Relaxed surfaces of Pb3Pd5 (C2/c)

Miller indices refer to the conventional cell with roughly a = 13.4 Å, b = 7.7 Å, c = 7.3 Å, beta = 127.8°. A slab's termination, or an adsorbate's site, needn't be the most stable one. Unless it was free, the lattice is the bulk crystal's, which may come from another functional.

A (33-1) slab (30 Pb and 50 Pd atoms), relaxed in r2SCAN with the first 16 atoms held:
80
Lattice="7.7893 0 0 0.1892 17.3834 0 0 0 23.9266" pbc="T T F"
Pb 6.483 10.146 11.69
Pb 1.539 7.298 11.782
Pd 3.916 0.053 11.912
Pd 6.569 7.307 11.949
Pd 1.424 10.204 11.92
Pd 6.607 1.497 12.007
Pd 4.047 2.955 11.968
Pd 1.462 4.394 11.978
Pd 4.015 5.85 11.963
Pd 3.984 8.745 11.958
Pd 4.115 11.647 12.015
Pb 1.173 13.045 11.95
Pd 4.11 14.542 11.963
Pb 7.047 16.039 11.977
Pb 6.492 4.403 12.145
Pb 1.548 1.555 12.236
Pb 1.693 13.079 7.121
Pb 6.53 15.826 7.192
Pb 1.386 1.379 7.253
Pb 6.538 4.532 7.332
Pb 6.497 10.18 7.447
Pb 1.59 7.383 7.496
Pd 6.702 12.991 7.495
Pd 1.516 15.909 7.456
Pd 3.923 2.903 7.644
Pd 3.949 5.887 7.632
Pd 6.621 7.369 7.594
Pd 1.487 10.231 7.567
Pd 4.055 8.77 7.679
Pd 4.158 11.681 7.696
Pd 4.093 14.503 7.678
Pd 4.031 17.298 7.74
Pb 2.396 4.376 9.355
Pb 5.394 1.466 9.467
Pd 7.783 2.942 9.483
Pd 0.032 0.059 9.584
Pd 7.836 5.829 9.741
Pd 0.21 8.715 9.699
Pd 7.893 11.591 9.696
Pd 0.212 14.516 9.665
Pd 2.565 1.508 9.773
Pd 5.203 4.358 9.756
Pb 5.006 7.231 9.751
Pb 3.051 10.251 9.763
Pd 2.731 13.103 9.76
Pd 5.485 15.954 9.793
Pb 5.508 13.114 9.947
Pb 2.667 15.979 9.944
Pb 5.553 13.105 13.983
Pb 2.712 15.97 13.98
Pd 2.735 13.131 14.134
Pd 0.137 0.109 14.231
Pb 4.98 1.45 14.164
Pd 7.821 2.986 14.227
Pb 3.025 4.47 14.176
Pd 0.195 5.871 14.185
Pd 2.828 7.343 14.171
Pd 5.465 10.193 14.153
Pd 5.489 15.981 14.167
Pd 0.209 11.641 14.343
Pd 0.218 14.568 14.262
Pd 0.248 8.759 14.444
Pb 2.637 10.235 14.46
Pb 5.634 7.325 14.571
Pd 3.873 0.02 16.231
Pd 3.976 2.931 16.247
Pd 4.189 11.786 16.186
Pd 4.127 14.582 16.248
Pd 1.41 4.331 16.332
Pd 4.082 5.813 16.295
Pd 4.108 8.798 16.283
Pd 6.544 1.469 16.36
Pb 6.44 4.318 16.431
Pd 1.518 16.093 16.432
Pb 1.534 1.521 16.479
Pd 6.704 13.175 16.471
Pb 1.493 7.168 16.594
Pb 6.645 10.322 16.673
Pb 1.69 13.258 16.735
Pb 6.527 16.005 16.806

A (110) slab (24 Pb and 40 Pd atoms), relaxed in r2SCAN with the first 22 atoms held:
64
Lattice="7.3847 0 0 -0.9948 13.1331 0 0 0 26.9304" pbc="T T F"
Pd 3.031 6.373 11.384
Pd 6.226 12.94 11.384
Pd 3.273 3.491 11.945
Pd 6.468 10.057 11.945
Pb 4.856 1.263 12.138
Pb 0.666 7.829 12.138
Pd 0.661 5.016 12.375
Pd 3.856 11.583 12.375
Pb 1.164 1.848 12.939
Pb 4.359 8.414 12.939
Pd 5.787 3.57 13.465
Pd 1.597 10.136 13.465
Pb 3.026 5.292 13.992
Pb 6.221 11.858 13.992
Pd 3.529 2.123 14.555
Pd 6.723 8.689 14.555
Pb 6.718 5.876 14.792
Pb 2.529 12.443 14.792
Pd 0.917 3.648 14.986
Pd 4.112 10.215 14.986
Pd 1.159 0.766 15.546
Pd 4.354 7.332 15.546
Pd 4.565 12.264 7.456
Pb 3.069 0.499 7.661
Pb 6.27 7.031 7.725
Pb 6.72 1.43 8.368
Pb 2.557 7.968 8.36
Pd 2.384 10.807 8.547
Pd 6.567 4.279 8.619
Pd -0.137 12.219 8.728
Pd 4.085 5.669 8.824
Pd 4.346 2.719 9.344
Pd 0.175 9.253 9.324
Pb 1.886 4.031 9.422
Pb 5.063 10.545 9.524
Pd 0.593 6.445 9.806
Pd 3.627 13.011 9.91
Pd 2.054 1.293 10.256
Pd 5.315 7.823 10.325
Pd 6.961 2.646 10.874
Pd 2.769 9.214 10.873
Pb 1.337 11.646 11.03
Pb 5.552 5.096 11.091
Pb 1.833 8.61 15.839
Pb 6.047 2.059 15.9
Pd 4.615 4.492 16.057
Pd 0.423 11.06 16.056
Pd 2.07 5.882 16.605
Pd 5.331 12.413 16.674
Pd 3.758 0.695 17.021
Pd 6.792 7.261 17.124
Pb 2.321 3.161 17.406
Pb 5.499 9.675 17.509
Pd -0.175 4.453 17.606
Pd 3.039 10.987 17.586
Pd 3.299 8.036 18.106
Pd 0.137 1.487 18.203
Pd 0.818 9.427 18.312
Pd 5.001 2.898 18.383
Pb 4.828 5.737 18.57
Pb 0.665 12.276 18.562
Pb 1.114 6.675 19.205
Pb 5.311 0.074 19.27
Pd 2.82 1.442 19.475

A (31-1) slab (18 Pb and 30 Pd atoms), relaxed in r2SCAN:
48
Lattice="7.3025 0 0 0.8772 10.666 0 0 0 25.152" pbc="T T F"
Pb 6.846 1.902 7.224
Pb 2.352 5.26 7.211
Pd 1.77 0.163 7.6
Pd 4.607 3.61 7.553
Pb 4.867 9.115 7.608
Pd 7.443 9.943 8.617
Pd 2.008 2.803 8.674
Pd 7.035 4.488 8.662
Pd 4.666 6.271 8.729
Pd 2.488 8.17 8.678
Pd 4.274 1.046 8.758
Pb 7.237 7.208 9.32
Pd 6.785 1.941 10.011
Pd 2.131 5.472 9.958
Pb 1.884 0.364 10.211
Pb 4.377 3.582 10.174
Pb 3.728 7.406 11.136
Pb 6.196 10.529 11.081
Pd 1.233 8.908 11.2
Pd 5.992 5.602 11.292
Pb 0.814 3.744 11.569
Pd 3.401 4.669 12.55
Pd 0.562 0.983 12.602
Pd 5.632 2.826 12.576
Pd 1.112 6.434 12.596
Pd 6.071 8.159 12.576
Pd 3.727 9.884 12.556
Pb 3.148 1.908 13.583
Pd 5.273 0.05 13.86
Pd 3.606 7.41 13.952
Pb 1.112 8.912 14.016
Pb 5.946 5.79 14.071
Pb 2.079 5.289 14.941
Pb 6.888 2.071 14.978
Pd 4.48 3.711 15.141
Pd 1.831 0.181 15.194
Pb 4.905 9.11 15.832
Pd 6.991 4.607 16.394
Pd 7.476 10.047 16.423
Pd 4.23 1.165 16.49
Pd 1.954 2.849 16.478
Pd 4.699 6.375 16.535
Pd 2.351 8.148 16.474
Pb 7.274 7.203 17.544
Pd 6.657 2.043 17.599
Pd 2.192 5.489 17.552
Pb 1.61 0.392 17.941
Pb 4.419 3.75 17.928

A (100) slab (12 Pb and 20 Pd atoms), relaxed in r2SCAN:
32
Lattice="7.3847 0 0 0 7.7459 0 0 0 25.0256" pbc="T T F"
Pb 5.495 0.712 7.357
Pd 0.589 1.809 8.342
Pd 4.439 5.991 8.358
Pb 6.707 4.331 8.48
Pb 2.954 3.452 8.635
Pd 3.187 0.698 8.997
Pd 7 6.978 9.106
Pd 5.68 1.966 9.891
Pd 2.108 5.848 9.868
Pd 0.762 3.32 10.68
Pd 4.617 4.49 10.709
Pb 1.145 0.541 10.9
Pb 4.823 7.232 10.941
Pd 3.443 2.021 11.609
Pd 7.252 5.807 11.717
Pb 2.37 4.712 12.452
Pb 6.009 3.034 12.574
Pd 1.127 1.939 13.308
Pd 4.937 5.725 13.416
Pb 3.557 0.514 14.085
Pb 7.235 7.205 14.126
Pd 3.762 3.256 14.317
Pd 0.233 4.425 14.345
Pd 2.699 5.78 15.134
Pd 6.272 1.898 15.158
Pd 1.379 0.768 15.92
Pd 5.193 7.048 16.029
Pb 5.426 4.294 16.391
Pb 1.672 3.415 16.545
Pd 3.941 1.755 16.667
Pd 0.406 5.937 16.683
Pb 2.884 7.034 17.668

A (010) slab (18 Pb and 30 Pd atoms), relaxed in r2SCAN:
48
Lattice="7.3847 0 0 -0.9948 10.6056 0 0 0 25.0473" pbc="T T F"
Pb 2.496 3.486 7.205
Pb 0.201 7.119 7.205
Pb 5.539 0 7.512
Pd 0.336 1.755 7.561
Pd 2.362 8.851 7.561
Pd 3.007 0.88 8.629
Pd 5.319 2.604 8.641
Pd 4.763 8.002 8.641
Pd -0.31 9.725 8.629
Pd 0.235 4.426 8.692
Pd 2.462 6.18 8.692
Pb 5.041 5.303 9.411
Pd 2.844 3.532 9.935
Pd -0.147 7.074 9.935
Pb 0.681 1.584 10.156
Pb 2.016 9.022 10.156
Pb 4.379 1.579 11.061
Pb 5.704 9.027 11.061
Pd 6.433 3.579 11.239
Pd 3.649 7.027 11.239
Pb 1.349 5.303 11.394
Pd 1.597 2.651 12.524
Pd 3.887 4.435 12.495
Pd 6.195 6.17 12.495
Pd 1.1 7.954 12.524
Pd 6.692 0.868 12.553
Pd 3.39 9.738 12.553
Pb 1.846 0 13.653
Pd 4.146 1.724 13.808
Pd 5.936 8.882 13.808
Pb 6.201 3.724 13.986
Pb 3.881 6.881 13.986
Pb 2.514 3.719 14.891
Pb 0.184 6.886 14.891
Pd 0.351 1.771 15.112
Pd 2.347 8.835 15.112
Pb 5.539 0 15.636
Pd 2.96 0.877 16.355
Pd 5.261 2.699 16.406
Pd 0.188 4.423 16.418
Pd 2.51 6.183 16.418
Pd 4.822 7.906 16.406
Pd -0.262 9.728 16.355
Pd 2.859 3.548 17.486
Pb 5.041 5.303 17.536
Pd -0.162 7.057 17.486
Pb 0.699 1.816 17.843
Pb 1.999 8.789 17.843

A (22-1) slab (24 Pb and 40 Pd atoms), relaxed in r2SCAN with the first 26 atoms held:
64
Lattice="7.7893 0 0 -3.783 11.7897 0 0 0 27.3345" pbc="T T F"
Pd -1.148 6.272 11.38
Pb 1.582 6.285 11.616
Pd 4.081 7.711 11.619
Pd 1.496 9.121 11.902
Pb -1.263 9.098 12.067
Pd 4.05 10.554 12.164
Pb 5.356 0.22 12.262
Pd 2.597 0.197 12.427
Pd 0.012 1.608 12.71
Pb 2.511 3.033 12.713
Pd 5.241 3.047 12.949
Pd 0.143 4.446 13.317
Pb 4.99 5.83 13.519
Pd 0.138 7.298 13.816
Pb 3.075 8.765 14.113
Pd 0.133 10.149 14.315
Pd 2.824 11.549 14.683
Pd 4.047 1.198 14.922
Pb -2.235 11.562 14.919
Pd 1.462 2.609 15.205
Pb 6.492 2.586 15.37
Pd 4.015 4.041 15.467
Pb 1.539 5.497 15.565
Pd -1.221 5.474 15.73
Pd 3.984 6.885 16.013
Pb -1.306 8.31 16.016
Pd 4.307 8.611 7.443
Pb -1.102 10.13 7.49
Pd 4.007 11.429 7.954
Pb 5.433 1.032 8.064
Pd 2.671 1.103 8.173
Pd 0.111 2.452 8.515
Pb 2.536 3.913 8.523
Pd 5.302 3.739 8.651
Pb 5.515 6.561 8.764
Pd 0.233 5.317 9.095
Pd 2.721 6.686 9.142
Pb 2.43 9.46 9.228
Pd -0.02 8.167 9.468
Pd -2.563 9.575 9.787
Pd 0.193 11.011 9.958
Pb 1.039 0.57 10.266
Pd 3.981 2.023 10.502
Pb -0.915 3.504 10.831
Pd 3.957 4.847 10.995
Pd 1.474 8.237 16.234
Pd 4.124 9.745 16.63
Pb 1.209 11.038 16.789
Pd 0.039 0.766 17.119
Pb 3.034 2.239 17.348
Pd 0.053 3.578 17.643
Pd 2.899 5.173 17.962
Pd 0.274 6.382 18.17
Pb 5.599 5.149 18.485
Pd -2.412 7.9 18.459
Pd 0.093 9.217 18.519
Pb 2.604 7.915 18.835
Pd 2.775 10.777 18.978
Pd 3.957 0.294 19.087
Pb -2.234 10.629 19.091
Pd 1.394 1.621 19.407
Pb 6.419 1.724 19.519
Pd 4.054 3.126 19.621
Pb 1.36 4.349 20.057

A (40-1) slab (24 Pb and 40 Pd atoms), relaxed in r2SCAN with the first 24 atoms held:
64
Lattice="7.7459 0 0 3.873 11.8342 0 0 0 27.4358" pbc="T T F"
Pd 1.936 0.685 11.346
Pd 8.408 11.093 11.563
Pb 11.123 11.203 11.895
Pd 5.836 9.688 11.953
Pb 8.6 8.252 12.174
Pd 5.836 6.817 12.394
Pb 3.377 5.302 12.452
Pd 8.408 5.412 12.784
Pd 5.809 3.986 13.001
Pd 3.211 2.559 13.218
Pb 8.242 2.669 13.549
Pd 5.783 1.155 13.608
Pb 6.891 11.553 13.828
Pd 9.656 10.117 14.048
Pb 4.369 8.603 14.107
Pd 7.084 8.713 14.438
Pd 9.682 7.287 14.655
Pd 4.535 5.86 14.872
Pb 7.25 5.97 15.204
Pd 1.963 4.456 15.262
Pb 4.727 3.02 15.483
Pd 1.963 1.584 15.703
Pb 7.25 0.07 15.761
Pd 4.535 0.18 16.093
Pb 10.885 10.007 7.269
Pb 8.123 7.189 7.419
Pd 5.599 8.67 7.763
Pd 3.115 7.229 7.894
Pd 8.371 4.531 8.338
Pd 5.713 5.961 8.292
Pb 3.381 4.49 8.39
Pb 0.592 1.676 8.657
Pd 5.827 3.168 8.793
Pb 7.318 10.646 8.898
Pd 5.934 0.159 9.185
Pd 4.622 10.761 9.49
Pd 9.689 9.209 9.712
Pd 7.154 7.884 9.941
Pb 4.379 7.917 10.235
Pd 9.667 6.329 10.29
Pb 6.899 4.966 10.567
Pb 4.329 1.958 10.72
Pd 1.919 3.485 10.715
Pd 7.097 2.081 11.158
Pd 5.802 10.598 16.407
Pd 3.221 9.178 16.483
Pd 5.781 7.789 16.937
Pb 8.193 9.279 16.921
Pb 3.028 6.314 17.083
Pb 8.241 3.313 17.423
Pd 5.783 4.946 17.362
Pd 3.272 3.428 17.668
Pd 5.808 2.064 18.004
Pd 0.631 0.599 18.223
Pd 9.78 11.088 18.355
Pb 3.412 0.619 18.675
Pd 9.698 8.108 18.863
Pb 4.422 9.664 18.993
Pd 4.504 6.81 19.302
Pb 7.264 6.758 19.28
Pd 1.918 5.341 19.391
Pd 7.11 4.062 19.73
Pd 1.843 2.638 19.855
Pb 4.37 4.066 20.133
